Relaxed structures: Cmcm CaTi2O4(001) on I4/mcm CuAl2(101)

8 cells of CaTi2O4(001) on 5 of CuAl2(101), with [100] along [010]; the film is strained by −1.1% and −2.5% in the plane and +1.6% along its normal. The learned potential PET-MAD placed the film on the substrate, for up to three pairs of terminations. DFT then relaxed up to 6 Å on each side of the interface, with the rest of the substrate held and the rest of the film rigid, and the same atoms of each slab alone.

The interface (70 Al, 24 Ca, 35 Cu, 96 O and 48 Ti atoms), relaxed in r2SCAN+rVV10:
273
Lattice="-3.6867 4.721 0 -16.957 -9.442 0 0 0 40.32" pbc="T T F"
Al -19.685 -5.69 6.652
Al -14.819 -5.69 6.652
Al -13.64 -0.969 6.652
Al -8.774 -0.969 6.652
Al -3.907 -0.969 6.652
Cu -15.184 -8.076 6.847
Cu -14.004 -3.355 6.847
Cu -9.138 -3.355 6.847
Cu -7.959 1.366 6.847
Cu -3.093 1.366 6.847
Al -17.595 -7.466 7.224
Al -16.416 -2.745 7.224
Al -11.549 -2.745 7.224
Al -6.683 -2.745 7.224
Al -5.504 1.976 7.224
Al -17.671 -4.984 8.413
Al -12.805 -4.984 8.413
Al -11.625 -0.262 8.413
Al -6.759 -0.262 8.413
Al -1.893 -0.262 8.413
Cu -16.442 -9.078 8.769
Cu -15.263 -4.357 8.769
Cu -10.396 -4.357 8.769
Cu -9.217 0.364 8.769
Cu -4.351 0.364 8.769
Al -15.256 -6.88 9.127
Al -14.076 -2.159 9.127
Al -9.21 -2.159 9.127
Al -4.344 -2.159 9.127
Al -3.165 2.562 9.127
Al -17.746 -7.489 10.279
Al -16.566 -2.768 10.279
Al -11.7 -2.768 10.279
Al -6.834 -2.768 10.279
Al -5.655 1.953 10.279
Cu -16.489 -5.285 10.642
Cu -11.623 -5.285 10.642
Cu -10.444 -0.564 10.642
Cu -5.578 -0.564 10.642
Cu -4.398 4.157 10.642
Al -18.918 -4.609 10.966
Al -14.052 -4.609 10.966
Al -9.186 -4.609 10.966
Al -8.007 0.112 10.966
Al -3.141 0.112 10.966
Al -15.262 -6.909 12.152
Al -14.083 -2.188 12.152
Al -9.217 -2.188 12.152
Al -4.351 -2.188 12.152
Al -3.171 2.533 12.152
Cu -17.695 -6.218 12.492
Cu -12.829 -6.218 12.492
Cu -11.65 -1.498 12.492
Cu -6.784 -1.497 12.492
Cu -5.604 3.223 12.492
Al -16.436 -4.025 12.832
Al -11.569 -4.025 12.832
Al -10.39 0.696 12.832
Al -5.524 0.696 12.832
Al -0.658 0.696 12.832
Al -9.229 -4.634 13.936
Al -8.052 0.115 13.929
Al -14.092 -4.636 14.028
Al -3.159 0.1 14.02
Al -18.931 -4.606 14.113
Cu -7.954 -2.423 14.299
Cu -6.789 2.316 14.323
Cu -14.015 -7.157 14.445
Cu -12.862 -2.469 14.356
Cu -1.929 2.318 14.405
Al -16.453 -6.463 14.729
Al -15.273 -1.779 14.739
Al -10.429 -1.753 14.677
Al -5.528 -1.804 14.69
Al -4.322 2.989 14.669
Al -5.545 0.688 15.661
Al -11.512 -4.047 15.844
Al -0.678 0.696 15.834
Al -10.427 0.635 15.911
Al -16.527 -4.089 15.97
Cu -9.133 -3.366 16.076
Cu -8.009 1.286 16.143
Cu -13.981 -3.377 16.322
Cu -3.09 1.328 16.254
Al -8.026 -1.143 16.403
Cu -15.302 -8.098 16.457
Al -12.793 -1.108 16.454
Al -14.263 -5.887 16.607
Al -2.729 -1.409 16.575
Al -18.844 -5.923 16.712
Al -10.539 -1.882 17.631
Al -5.473 -1.99 17.731
Cu -4.41 0.071 17.675
Cu -16.789 -9.327 18.104
Al -16.645 -6.353 18.111
Cu -15.297 -4.25 18.142
Cu -10.075 -4.235 18.125
Al -6.773 0.507 18.115
Cu -9.363 0.3 18.206
Al -12.61 -4.386 18.292
Al -7.91 -3.007 18.27
Al -14.63 -1.865 18.27
Al -4.248 2.445 18.358
Al -17.637 -3.375 18.565
Al -2.193 0.202 18.663
O -17.102 -6.258 19.938
O -18.808 -3.854 19.942
O -7.77 -2.526 20.032
O -3.035 -0.746 20.045
O -4.81 1.787 20.032
O -12.52 -4.299 20.099
O -14.278 -1.951 20.086
O -9.588 -0.206 20.166
Ti -5.066 -0.327 20.293
Ti -19.097 -5.834 20.375
Ti -9.774 -2.25 20.388
Ti -11.588 0.089 20.435
Ti -17.246 -8.216 20.454
Ti -12.615 -6.36 20.477
Ti -14.505 -3.979 20.527
Ti -6.903 1.948 20.468
O -5.045 -2.278 21.216
O -11.583 -1.777 21.228
O -14.409 -5.844 21.308
O -9.721 -4.108 21.293
O -6.834 0.058 21.314
O -2.121 1.826 21.346
O -16.222 -3.503 21.41
O -3.914 4.15 21.355
Ti -14.468 -7.833 21.728
Ti -16.338 -5.503 21.759
Ti -11.647 -3.706 21.815
Ti -6.96 -1.916 21.761
Ti -13.489 -1.337 21.814
Ti -2.194 -0.15 21.761
Ti -8.765 0.453 21.76
Ti -4.044 2.209 21.799
O -18.293 -5.151 22.136
O -4.214 0.221 22.146
O -16.434 -7.493 22.185
O -11.785 -5.707 22.238
O -7.104 -3.912 22.185
O -8.915 -1.591 22.198
O -6.042 2.561 22.199
O -13.615 -3.334 22.264
Ca -18.246 -6.982 23.606
Ca -13.589 -5.229 23.634
Ca -20.079 -4.614 23.603
Ca -8.867 -3.432 23.617
Ca -15.435 -2.87 23.641
Ca -4.164 -1.646 23.583
Ca -10.691 -1.06 23.6
Ca -6.015 0.692 23.603
O -14.049 -7.498 23.686
O -15.894 -5.146 23.684
O -11.171 -3.329 23.687
O -6.482 -1.574 23.668
O -13.006 -0.973 23.691
O -1.762 0.197 23.692
O -8.328 0.802 23.683
O -3.602 2.565 23.71
O -16.523 -7.514 25.101
O -11.823 -5.744 25.101
O -18.367 -5.154 25.101
O -13.667 -3.383 25.101
O -8.966 -1.613 25.101
O -4.266 0.157 25.101
O -10.81 0.747 25.101
O -6.11 2.518 25.101
Ti -14.506 -7.843 25.519
Ti -16.349 -5.483 25.519
Ti -11.649 -3.712 25.519
Ti -6.949 -1.942 25.519
Ti -13.492 -1.352 25.519
Ti -2.249 -0.172 25.519
Ti -8.792 0.419 25.519
Ti -4.092 2.189 25.519
O -14.481 -5.935 26.184
O -9.781 -4.165 26.184
O -16.325 -3.575 26.184
O -5.081 -2.394 26.184
O -11.624 -1.804 26.184
O -6.924 -0.034 26.184
O -2.224 1.736 26.184
O -4.068 4.097 26.184
Ti -17.317 -8.16 26.853
Ti -12.617 -6.39 26.853
Ti -19.161 -5.8 26.853
Ti -14.461 -4.029 26.853
Ti -9.761 -2.259 26.853
Ti -5.061 -0.488 26.853
Ti -11.604 0.102 26.853
Ti -6.904 1.872 26.853
O -15.296 -8.488 27.268
O -17.14 -6.127 27.268
O -12.44 -4.357 27.268
O -7.74 -2.586 27.268
O -14.283 -1.996 27.268
O -3.04 -0.816 27.268
O -9.583 -0.226 27.268
O -4.883 1.544 27.268
Ca -15.391 -6.657 28.732
O -13.076 -6.742 28.732
Ca -10.691 -4.886 28.732
O -14.92 -4.382 28.732
Ca -17.234 -4.296 28.732
Ca -5.991 -3.116 28.732
O -10.22 -2.611 28.732
Ca -12.534 -2.526 28.732
Ca -7.834 -0.755 28.732
O -5.52 -0.841 28.732
O -12.063 -0.251 28.732
O -0.82 0.929 28.732
Ca -3.134 1.015 28.732
O -7.363 1.519 28.732
O -2.663 3.29 28.732
Ca -4.977 3.375 28.732
O -15.304 -8.486 30.184
O -17.148 -6.126 30.184
O -12.447 -4.356 30.184
O -7.747 -2.585 30.184
O -14.291 -1.995 30.184
O -3.047 -0.815 30.184
O -9.591 -0.225 30.184
O -4.891 1.546 30.184
Ti -17.312 -8.155 30.573
Ti -12.612 -6.384 30.573
Ti -19.155 -5.794 30.573
Ti -14.455 -4.024 30.573
Ti -9.755 -2.253 30.573
Ti -5.055 -0.483 30.573
Ti -11.599 0.107 30.573
Ti -6.899 1.877 30.573
O -14.484 -5.943 31.227
O -9.784 -4.173 31.227
O -16.327 -3.582 31.227
O -5.083 -2.402 31.227
O -11.627 -1.812 31.227
O -6.927 -0.042 31.227
O -2.227 1.729 31.227
O -4.07 4.089 31.227
Ti -14.489 -7.849 31.953
Ti -16.332 -5.488 31.953
Ti -11.632 -3.718 31.953
Ti -6.932 -1.947 31.953
Ti -13.475 -1.357 31.953
Ti -2.232 -0.177 31.953
Ti -8.775 0.413 31.953
Ti -4.075 2.183 31.953
O -16.521 -7.534 32.385
O -11.821 -5.764 32.385
O -18.364 -5.174 32.385
O -13.664 -3.403 32.385
O -8.964 -1.633 32.385
O -4.264 0.137 32.385
O -10.807 0.727 32.385
O -6.107 2.498 32.385
O -13.962 -7.435 33.672
Ca -18.338 -7.054 33.699
Ca -13.638 -5.284 33.699
O -15.805 -5.075 33.672
Ca -20.181 -4.694 33.699
Ca -8.938 -3.513 33.699
O -11.105 -3.305 33.672
Ca -15.481 -2.923 33.699
Ca -4.237 -1.743 33.699
O -6.405 -1.534 33.672
Ca -10.781 -1.153 33.699
O -12.948 -0.944 33.672
O -1.705 0.236 33.672
Ca -6.081 0.617 33.699
O -8.248 0.826 33.672
O -3.548 2.597 33.672

The strained slab of Cmcm CaTi2O4(001) alone (24 Ca, 96 O and 48 Ti atoms), relaxed in r2SCAN+rVV10:
168
Lattice="-3.6867 4.721 0 -16.957 -9.442 0 0 0 26.88" pbc="T T F"
O -15.364 -8.518 6.585
O -17.207 -6.157 6.585
O -12.507 -4.387 6.585
O -7.807 -2.616 6.585
O -14.351 -2.026 6.585
O -3.107 -0.846 6.585
O -9.651 -0.256 6.585
O -4.95 1.514 6.585
Ti -17.176 -8.033 7.161
Ti -12.476 -6.262 7.161
Ti -19.019 -5.672 7.161
Ti -14.319 -3.902 7.161
Ti -9.619 -2.131 7.161
Ti -4.919 -0.361 7.161
Ti -11.462 0.229 7.161
Ti -6.762 2 7.161
O -14.413 -5.875 7.702
O -9.713 -4.105 7.702
O -16.256 -3.515 7.702
O -5.013 -2.335 7.702
O -11.556 -1.745 7.702
O -6.856 0.026 7.702
O -2.156 1.796 7.702
O -3.999 4.157 7.702
Ti -14.464 -7.815 8.294
Ti -16.307 -5.455 8.294
Ti -11.607 -3.684 8.294
Ti -6.907 -1.914 8.294
Ti -13.45 -1.324 8.293
Ti -2.207 -0.144 8.294
Ti -8.75 0.446 8.294
Ti -4.05 2.217 8.294
O -16.482 -7.491 8.829
O -11.782 -5.721 8.829
O -18.325 -5.131 8.829
O -13.625 -3.36 8.829
O -8.925 -1.59 8.829
O -4.225 0.18 8.829
O -10.769 0.771 8.829
O -6.068 2.541 8.829
O -14.025 -7.472 10.206
Ca -18.274 -6.99 10.236
Ca -13.574 -5.22 10.236
O -15.868 -5.112 10.206
Ca -20.117 -4.629 10.235
Ca -8.874 -3.449 10.236
O -11.168 -3.342 10.206
Ca -15.418 -2.859 10.235
Ca -4.174 -1.679 10.236
O -6.468 -1.571 10.206
Ca -10.717 -1.089 10.236
O -13.011 -0.981 10.206
O -1.768 0.199 10.206
Ca -6.017 0.682 10.236
O -8.311 0.789 10.206
O -3.611 2.56 10.206
O -16.511 -7.508 11.658
O -11.811 -5.738 11.658
O -18.354 -5.148 11.658
O -13.654 -3.378 11.658
O -8.954 -1.607 11.658
O -4.254 0.163 11.658
O -10.797 0.753 11.658
O -6.097 2.524 11.658
Ti -14.493 -7.837 12.076
Ti -16.337 -5.477 12.076
Ti -11.637 -3.706 12.076
Ti -6.936 -1.936 12.076
Ti -13.48 -1.346 12.076
Ti -2.236 -0.166 12.076
Ti -8.78 0.424 12.076
Ti -4.08 2.195 12.076
O -14.469 -5.929 12.741
O -9.769 -4.159 12.741
O -16.312 -3.569 12.741
O -5.069 -2.389 12.741
O -11.612 -1.798 12.741
O -6.912 -0.028 12.741
O -2.212 1.742 12.741
O -4.055 4.103 12.741
Ti -17.305 -8.154 13.41
Ti -12.605 -6.384 13.41
Ti -19.148 -5.794 13.41
Ti -14.448 -4.023 13.41
Ti -9.748 -2.253 13.41
Ti -5.048 -0.482 13.41
Ti -11.591 0.108 13.41
Ti -6.891 1.878 13.41
O -15.284 -8.482 13.825
O -17.127 -6.121 13.825
O -12.427 -4.351 13.825
O -7.727 -2.58 13.825
O -14.271 -1.99 13.825
O -3.027 -0.81 13.825
O -9.57 -0.22 13.825
O -4.87 1.55 13.825
Ca -15.378 -6.651 15.289
O -13.064 -6.736 15.289
Ca -10.678 -4.88 15.289
O -14.907 -4.376 15.289
Ca -17.222 -4.29 15.289
Ca -5.978 -3.11 15.289
O -10.207 -2.606 15.289
Ca -12.522 -2.52 15.289
O -5.507 -0.835 15.289
Ca -7.822 -0.75 15.289
O -12.05 -0.245 15.289
O -0.807 0.935 15.289
Ca -3.121 1.021 15.289
O -7.35 1.525 15.289
O -2.65 3.296 15.289
Ca -4.965 3.381 15.289
O -15.292 -8.48 16.741
O -17.135 -6.12 16.741
O -12.435 -4.35 16.741
O -7.735 -2.579 16.741
O -14.278 -1.989 16.741
O -3.035 -0.809 16.741
O -9.578 -0.219 16.741
O -4.878 1.552 16.741
Ti -17.3 -8.149 17.13
Ti -12.6 -6.378 17.13
Ti -19.143 -5.788 17.13
Ti -14.443 -4.018 17.13
Ti -9.743 -2.248 17.13
Ti -5.043 -0.477 17.13
Ti -11.586 0.113 17.13
Ti -6.886 1.883 17.13
O -14.471 -5.937 17.784
O -9.771 -4.167 17.784
O -16.314 -3.577 17.784
O -5.071 -2.396 17.784
O -11.614 -1.806 17.784
O -6.914 -0.036 17.784
O -2.214 1.734 17.784
O -4.058 4.095 17.784
Ti -14.476 -7.843 18.51
Ti -16.319 -5.482 18.51
Ti -11.619 -3.712 18.51
Ti -6.919 -1.941 18.51
Ti -13.463 -1.351 18.51
Ti -2.219 -0.171 18.51
Ti -8.763 0.419 18.51
Ti -4.063 2.189 18.51
O -16.508 -7.528 18.942
O -11.808 -5.758 18.942
O -18.352 -5.168 18.942
O -13.652 -3.398 18.942
O -8.952 -1.627 18.942
O -4.252 0.143 18.942
O -10.795 0.733 18.942
O -6.095 2.504 18.942
O -13.949 -7.43 20.229
O -15.792 -5.069 20.229
O -11.092 -3.299 20.229
O -6.392 -1.528 20.229
O -12.936 -0.938 20.229
O -1.692 0.242 20.229
O -8.236 0.832 20.229
O -3.536 2.602 20.229
Ca -18.325 -7.048 20.256
Ca -13.625 -5.278 20.256
Ca -20.169 -4.688 20.256
Ca -8.925 -3.507 20.256
Ca -15.468 -2.917 20.256
Ca -4.225 -1.737 20.256
Ca -10.768 -1.147 20.256
Ca -6.068 0.623 20.256

The interface (70 Al, 24 Ca, 35 Cu, 96 O and 48 Ti atoms), relaxed in r2SCAN+rVV10:
273
Lattice="-3.6867 4.721 0 -16.957 -9.442 0 0 0 43.2" pbc="T T F"
Al -19.685 -5.69 7.527
Al -14.819 -5.69 7.527
Al -13.64 -0.969 7.527
Al -8.774 -0.969 7.527
Al -3.907 -0.969 7.527
Cu -15.184 -8.076 7.722
Cu -14.004 -3.355 7.722
Cu -9.138 -3.355 7.722
Cu -7.959 1.366 7.722
Cu -3.093 1.366 7.722
Al -17.595 -7.466 8.098
Al -16.416 -2.745 8.098
Al -11.549 -2.745 8.098
Al -6.683 -2.745 8.098
Al -5.504 1.976 8.098
Al -17.671 -4.984 9.287
Al -12.805 -4.984 9.287
Al -11.625 -0.262 9.287
Al -6.759 -0.262 9.287
Al -1.893 -0.262 9.287
Cu -16.442 -9.078 9.643
Cu -15.263 -4.357 9.643
Cu -10.396 -4.357 9.643
Cu -9.217 0.364 9.643
Cu -4.351 0.364 9.643
Al -15.256 -6.88 10.001
Al -14.076 -2.159 10.001
Al -9.21 -2.159 10.001
Al -4.344 -2.159 10.001
Al -3.165 2.562 10.001
Al -17.746 -7.489 11.154
Al -16.566 -2.768 11.154
Al -11.7 -2.768 11.154
Al -6.834 -2.768 11.154
Al -5.655 1.953 11.154
Cu -16.489 -5.285 11.517
Cu -11.623 -5.285 11.517
Cu -10.444 -0.564 11.517
Cu -5.578 -0.564 11.517
Cu -4.398 4.157 11.517
Al -18.918 -4.609 11.841
Al -14.052 -4.609 11.841
Al -9.186 -4.609 11.841
Al -8.007 0.112 11.841
Al -3.141 0.112 11.841
Al -15.262 -6.909 13.026
Al -14.083 -2.188 13.026
Al -9.217 -2.188 13.026
Al -4.351 -2.188 13.026
Al -3.171 2.533 13.026
Cu -17.695 -6.218 13.366
Cu -12.829 -6.218 13.366
Cu -11.65 -1.498 13.366
Cu -6.784 -1.497 13.366
Cu -5.604 3.223 13.366
Al -16.436 -4.025 13.706
Al -11.569 -4.025 13.706
Al -10.39 0.696 13.706
Al -5.524 0.696 13.706
Al -0.658 0.696 13.706
Al -18.966 -4.619 14.905
Al -14.097 -4.621 14.88
Al -9.225 -4.626 14.858
Al -8.043 0.112 14.857
Al -3.181 0.103 14.903
Cu -14.022 -7.143 15.242
Cu -12.84 -2.427 15.208
Cu -7.968 -2.426 15.187
Cu -6.782 2.288 15.23
Cu -1.927 2.289 15.257
Al -16.467 -6.463 15.601
Al -15.277 -1.751 15.578
Al -5.532 -1.759 15.581
Al -10.424 -1.749 15.576
Al -4.351 2.977 15.606
Al -11.581 -4.043 16.733
Al -10.405 0.665 16.736
Al -16.461 -4.034 16.777
Al -5.528 0.671 16.76
Al -0.688 0.677 16.827
Cu -9.18 -3.378 17.022
Cu -15.232 -8.069 17.118
Cu -14.022 -3.366 17.061
Cu -7.985 1.312 17.105
Cu -3.115 1.323 17.158
Al -7.964 -1.19 17.355
Al -3.069 -1.21 17.432
Al -12.796 -1.149 17.435
Al -18.893 -5.871 17.473
Al -14.014 -5.866 17.469
Al -15.249 -1.755 18.527
Al -5.544 -1.881 18.595
Al -10.459 -1.8 18.55
Al -16.479 -6.474 18.651
Al -4.376 2.859 18.653
Cu -10.346 -4.3 19.031
Cu -15.255 -4.231 19.038
Cu -16.478 -8.999 19.09
Al -7.909 -3.448 19.102
Cu -9.299 0.326 19.064
Cu -4.423 0.349 19.068
Al -17.707 -3.992 19.238
Al -12.766 -3.914 19.171
Al -6.85 0.45 19.186
Al -1.994 0.43 19.328
Ca -12.227 -6.176 21.706
Ca -9.356 -2.097 21.716
Ca -18.811 -5.67 21.768
Ca -6.426 2.143 21.803
Ca -16.851 -7.974 21.874
Ca -4.663 -0.281 21.889
Ca -11.214 0.247 21.944
Ca -14.143 -3.892 22.013
O -14.411 -6.075 22.231
O -9.717 -4.239 22.25
O -11.528 -1.916 22.236
O -2.108 1.643 22.243
O -16.293 -3.593 22.264
O -4.938 -2.446 22.253
O -6.823 -0.041 22.264
O -3.995 4.002 22.257
O -17.025 -6.149 23.425
O -12.319 -4.415 23.433
O -18.868 -3.829 23.437
O -7.614 -2.6 23.414
O -14.174 -2.012 23.429
O -2.905 -0.84 23.443
O -9.445 -0.268 23.421
O -4.75 1.526 23.439
Ti -10.312 -4.714 23.836
Ti -16.873 -4.127 23.839
Ti -5.568 -2.927 23.832
Ti -12.122 -2.352 23.844
Ti -7.445 -0.574 23.825
Ti -14.98 -6.488 23.86
Ti -2.722 1.196 23.852
Ti -4.57 3.561 23.87
O -15.019 -4.588 24.641
O -13.193 -6.984 24.719
O -10.329 -2.848 24.703
O -5.624 -1.054 24.677
O -12.162 -0.463 24.659
O -0.923 0.708 24.703
O -7.469 1.29 24.707
O -2.769 3.061 24.705
Ti -17.805 -6.773 25.23
Ti -13.105 -5.019 25.228
Ti -19.649 -4.422 25.236
Ti -8.402 -3.225 25.225
Ti -14.954 -2.633 25.231
Ti -3.706 -1.467 25.23
Ti -10.244 -0.882 25.223
Ti -5.548 0.9 25.233
O -15.832 -7.131 25.642
O -12.981 -3.002 25.637
O -8.269 -1.234 25.643
O -3.574 0.539 25.646
O -10.119 1.13 25.633
O -11.128 -5.369 25.652
O -17.671 -4.777 25.653
O -5.418 2.895 25.654
Ca -14.043 -7.642 27.081
O -18.272 -7.138 27.081
O -13.572 -5.367 27.081
Ca -15.886 -5.282 27.081
O -20.115 -4.777 27.081
O -8.872 -3.597 27.081
Ca -11.186 -3.511 27.081
O -15.415 -3.007 27.081
O -4.172 -1.827 27.081
Ca -6.486 -1.741 27.081
Ca -13.029 -1.151 27.081
O -10.715 -1.236 27.081
Ca -1.786 0.029 27.081
O -6.015 0.534 27.081
Ca -8.329 0.619 27.081
Ca -3.629 2.39 27.081
O -15.791 -7.112 28.544
O -11.091 -5.341 28.544
O -17.635 -4.751 28.544
O -12.934 -2.981 28.544
O -8.235 -1.211 28.544
O -3.534 0.56 28.544
O -10.078 1.15 28.544
O -5.378 2.92 28.544
Ti -17.81 -6.786 28.959
Ti -13.11 -5.015 28.959
Ti -19.653 -4.425 28.959
Ti -8.41 -3.245 28.959
Ti -14.953 -2.655 28.959
Ti -3.709 -1.475 28.959
Ti -10.253 -0.884 28.959
Ti -5.553 0.886 28.959
O -13.134 -6.921 29.629
O -14.977 -4.561 29.629
O -10.277 -2.79 29.629
O -5.577 -1.02 29.629
O -12.12 -0.43 29.629
O -0.877 0.751 29.629
O -7.42 1.341 29.629
O -2.72 3.111 29.629
Ti -15 -6.468 30.294
Ti -10.299 -4.698 30.294
Ti -16.843 -4.108 30.294
Ti -5.599 -2.928 30.294
Ti -12.143 -2.338 30.294
Ti -7.443 -0.567 30.294
Ti -2.743 1.203 30.294
Ti -4.586 3.564 30.294
O -17.018 -6.139 30.71
O -12.318 -4.368 30.71
O -18.861 -3.778 30.71
O -7.618 -2.598 30.71
O -14.161 -2.008 30.71
O -2.918 -0.827 30.71
O -9.461 -0.237 30.71
O -4.761 1.533 30.71
Ca -16.947 -7.988 32.123
Ca -12.246 -6.217 32.123
Ca -18.79 -5.627 32.123
Ca -14.09 -3.857 32.123
Ca -9.39 -2.086 32.123
Ca -4.689 -0.316 32.123
Ca -11.233 0.274 32.123
Ca -6.533 2.044 32.123
O -14.542 -6.11 32.157
O -9.842 -4.34 32.157
O -16.386 -3.75 32.157
O -5.142 -2.57 32.157
O -11.685 -1.98 32.157
O -6.985 -0.209 32.157
O -2.285 1.561 32.157
O -4.129 3.922 32.157
O -16.992 -6.124 33.525
O -12.292 -4.354 33.525
O -18.835 -3.763 33.525
O -7.592 -2.583 33.525
O -14.135 -1.993 33.525
O -2.892 -0.813 33.525
O -9.435 -0.223 33.525
O -4.735 1.548 33.525
Ti -14.971 -6.445 34.081
Ti -10.271 -4.675 34.081
Ti -16.814 -4.085 34.081
Ti -5.571 -2.905 34.081
Ti -12.114 -2.314 34.081
Ti -7.414 -0.544 34.081
Ti -2.714 1.226 34.081
Ti -4.558 3.587 34.081
O -13.072 -6.863 34.658
O -14.915 -4.502 34.658
O -10.215 -2.732 34.658
O -5.515 -0.961 34.658
O -12.059 -0.371 34.658
O -0.815 0.809 34.658
O -7.359 1.399 34.658
O -2.659 3.169 34.658
Ti -17.687 -6.669 35.16
Ti -12.987 -4.899 35.16
Ti -19.531 -4.309 35.16
Ti -8.287 -3.128 35.16
Ti -14.831 -2.538 35.16
Ti -3.587 -1.358 35.16
Ti -10.131 -0.768 35.16
Ti -5.431 1.003 35.16
O -15.863 -7.144 35.745
O -11.162 -5.373 35.745
O -17.706 -4.783 35.745
O -13.006 -3.013 35.745
O -8.306 -1.242 35.745
O -3.606 0.528 35.745
O -10.149 1.118 35.745
O -5.449 2.888 35.745

The strained slab of Cmcm CaTi2O4(001) alone (24 Ca, 96 O and 48 Ti atoms), relaxed in r2SCAN+rVV10:
168
Lattice="-3.6867 4.721 0 -16.957 -9.442 0 0 0 26.88" pbc="T T F"
Ca -16.95 -8.015 6.539
Ca -12.25 -6.245 6.539
Ca -18.793 -5.655 6.539
Ca -14.093 -3.884 6.539
Ca -9.393 -2.114 6.539
Ca -4.693 -0.344 6.539
Ca -11.236 0.246 6.539
Ca -6.536 2.017 6.539
O -14.425 -6.044 6.673
O -9.725 -4.273 6.673
O -16.268 -3.683 6.673
O -5.025 -2.503 6.673
O -11.568 -1.913 6.673
O -6.868 -0.142 6.673
O -2.168 1.628 6.673
O -4.011 3.988 6.673
O -17.008 -6.16 7.924
O -12.307 -4.39 7.924
O -18.851 -3.8 7.924
O -7.607 -2.62 7.924
O -14.151 -2.03 7.924
O -2.907 -0.849 7.924
O -9.451 -0.259 7.924
O -4.751 1.511 7.924
Ti -14.974 -6.473 8.363
Ti -10.274 -4.702 8.363
Ti -16.817 -4.112 8.363
Ti -5.574 -2.932 8.363
Ti -12.117 -2.342 8.363
Ti -7.417 -0.571 8.363
Ti -2.717 1.199 8.363
Ti -4.561 3.56 8.363
O -13.146 -6.945 9.132
O -14.989 -4.584 9.132
O -10.289 -2.814 9.132
O -5.589 -1.043 9.132
O -12.132 -0.453 9.132
O -0.889 0.727 9.132
O -7.432 1.317 9.132
O -2.732 3.087 9.132
Ti -17.799 -6.779 9.742
Ti -13.099 -5.008 9.742
Ti -19.643 -4.418 9.742
Ti -8.399 -3.238 9.742
Ti -14.943 -2.648 9.742
Ti -3.699 -1.468 9.742
Ti -10.243 -0.877 9.742
Ti -5.543 0.893 9.742
O -15.803 -7.121 10.134
O -11.103 -5.35 10.134
O -17.647 -4.76 10.134
O -12.947 -2.99 10.134
O -8.247 -1.219 10.134
O -3.546 0.551 10.134
O -10.09 1.141 10.134
O -5.39 2.911 10.134
Ca -14.034 -7.643 11.591
O -18.263 -7.138 11.592
O -13.563 -5.368 11.592
Ca -15.878 -5.282 11.591
O -20.107 -4.778 11.592
O -8.863 -3.597 11.592
Ca -11.178 -3.512 11.591
O -15.407 -3.007 11.592
O -4.163 -1.827 11.592
Ca -6.478 -1.742 11.591
Ca -13.021 -1.151 11.591
O -10.707 -1.237 11.592
Ca -1.777 0.029 11.591
O -6.006 0.534 11.592
Ca -8.321 0.619 11.591
Ca -3.621 2.389 11.591
O -15.783 -7.112 13.055
O -11.083 -5.342 13.055
O -17.626 -4.752 13.055
O -12.926 -2.982 13.055
O -8.226 -1.211 13.055
O -3.526 0.559 13.055
O -10.069 1.149 13.055
O -5.369 2.92 13.055
Ti -17.801 -6.786 13.47
Ti -13.101 -5.016 13.47
Ti -19.645 -4.426 13.47
Ti -8.401 -3.245 13.47
Ti -14.945 -2.655 13.47
Ti -3.701 -1.475 13.47
Ti -10.245 -0.885 13.47
Ti -5.544 0.885 13.47
O -13.125 -6.921 14.139
O -14.968 -4.561 14.139
O -10.268 -2.791 14.139
O -5.568 -1.02 14.139
O -12.112 -0.43 14.139
O -0.868 0.75 14.139
O -7.412 1.34 14.139
O -2.712 3.111 14.139
Ti -14.991 -6.469 14.805
Ti -10.291 -4.699 14.805
Ti -16.834 -4.108 14.805
Ti -5.591 -2.928 14.805
Ti -12.134 -2.338 14.805
Ti -7.434 -0.568 14.805
Ti -2.734 1.203 14.805
Ti -4.577 3.563 14.805
O -17.009 -6.139 15.22
O -12.309 -4.369 15.22
O -18.853 -3.779 15.22
O -7.609 -2.598 15.22
O -14.153 -2.008 15.22
O -2.909 -0.828 15.22
O -9.453 -0.238 15.22
O -4.753 1.532 15.22
Ca -16.938 -7.988 16.634
Ca -12.238 -6.218 16.634
Ca -18.781 -5.628 16.634
Ca -14.081 -3.857 16.634
Ca -9.381 -2.087 16.634
Ca -4.681 -0.316 16.634
Ca -11.225 0.274 16.634
Ca -6.524 2.044 16.634
O -14.534 -6.111 16.668
O -9.834 -4.341 16.668
O -16.377 -3.75 16.668
O -5.133 -2.57 16.668
O -11.677 -1.98 16.668
O -6.977 -0.21 16.668
O -2.277 1.561 16.668
O -4.12 3.921 16.668
O -16.983 -6.124 18.035
O -12.283 -4.354 18.035
O -18.827 -3.764 18.035
O -7.583 -2.584 18.035
O -14.127 -1.994 18.035
O -2.883 -0.813 18.035
O -9.426 -0.223 18.035
O -4.726 1.547 18.035
Ti -14.963 -6.446 18.591
Ti -10.263 -4.676 18.591
Ti -16.806 -4.085 18.591
Ti -5.562 -2.905 18.591
Ti -12.106 -2.315 18.591
Ti -7.406 -0.545 18.591
Ti -2.706 1.226 18.591
Ti -4.549 3.586 18.591
O -13.064 -6.863 19.169
O -14.907 -4.503 19.169
O -10.207 -2.732 19.169
O -5.507 -0.962 19.169
O -12.05 -0.372 19.169
O -0.807 0.808 19.169
O -7.35 1.399 19.169
O -2.65 3.169 19.169
Ti -17.679 -6.669 19.67
Ti -12.979 -4.899 19.67
Ti -19.522 -4.309 19.67
Ti -8.279 -3.129 19.67
Ti -14.822 -2.539 19.67
Ti -3.579 -1.358 19.67
Ti -10.122 -0.768 19.67
Ti -5.422 1.002 19.67
O -15.854 -7.144 20.256
O -11.154 -5.374 20.256
O -17.697 -4.784 20.256
O -12.997 -3.013 20.256
O -8.297 -1.243 20.256
O -3.597 0.527 20.256
O -10.141 1.117 20.256
O -5.441 2.888 20.256
